Relaxed surfaces of Ti7B12Ni4Si (Pmmm)

Miller indices refer to the conventional cell with roughly a = 3.2 Å, b = 3.0 Å, c = 23.2 Å. A slab's termination, or an adsorbate's site, needn't be the most stable one. Unless it was free, the lattice is the bulk crystal's, which may come from another functional.

A (001) slab (24 B, 8 Ni, 2 Si and 14 Ti atoms), relaxed in r2SCAN:
48
Lattice="4.3871 0 0 0.2713 4.3787 0 0 0 37.909" pbc="T T F"
Si 1.165 1.095 7.629
Ni 3.358 1.095 8.491
Ni 1.3 3.284 8.491
Ni 1.165 1.095 9.839
Ni 3.494 3.284 9.796
Ti 3.358 1.095 11.081
Ti 1.3 3.284 11.081
B 3.494 3.284 11.925
B 1.165 1.095 11.951
B 4.521 2.191 12.825
B 2.467 4.377 12.825
Ti 0.001 0.001 13.7
Ti 2.328 2.189 13.7
B 4.522 2.19 14.577
B 2.466 4.378 14.577
B 1.165 1.095 15.454
B 3.494 3.284 15.455
Ti 3.358 1.095 16.33
Ti 1.3 3.284 16.33
B 1.165 1.095 17.203
B 3.494 3.284 17.203
B 2.194 0 18.08
B 0.135 2.19 18.08
Ti 0 0 18.954
Ti 2.329 2.189 18.954
B 2.193 0 19.829
B 0.136 2.189 19.829
B 1.165 1.095 20.706
B 3.494 3.284 20.706
Ti 3.358 1.095 21.579
Ti 1.3 3.284 21.579
B 1.165 1.095 22.454
B 3.494 3.284 22.455
B 2.193 0.001 23.332
B 0.136 2.189 23.332
Ti 2.33 2.19 24.209
Ti 4.658 4.378 24.209
B 2.192 0.002 25.083
B 0.137 2.188 25.083
B 1.165 1.095 25.984
B 3.494 3.284 25.958
Ti 3.358 1.095 26.828
Ti 1.3 3.284 26.828
Ni 1.165 1.095 28.112
Ni 3.494 3.284 28.07
Ni 3.358 1.095 29.418
Ni 1.3 3.284 29.418
Si 3.494 3.284 30.28

A (001) slab (12 B, 4 Ni, 1 Si and 7 Ti atoms), relaxed in r2SCAN with the first 15 atoms held:
24
Lattice="3.0047 0 0 0 3.1966 0 0 0 36.6836" pbc="T T F"
Ti 1.502 0 12.299
B 0 1.598 13.119
B 1.502 1.598 14.01
Ti 0 0 14.885
B 1.502 1.598 15.763
B 0 1.598 16.641
Ti 1.502 0 17.513
B 0 1.598 18.388
B 1.502 1.598 19.264
Ti 0 0 20.139
B 1.502 1.598 21.014
B 0 1.598 21.89
Ti 1.502 0 22.764
B 0 1.598 23.637
B 1.502 1.598 24.514
Ni 1.502 0 7.466
Si 0 1.598 8.535
Ni 1.502 0 9.779
Ni 0 1.598 10.946
Ti 0 0 25.395
B 1.502 1.598 26.27
B 0 1.598 27.148
Ti 1.502 0 27.992
Ni 0 1.598 29.265
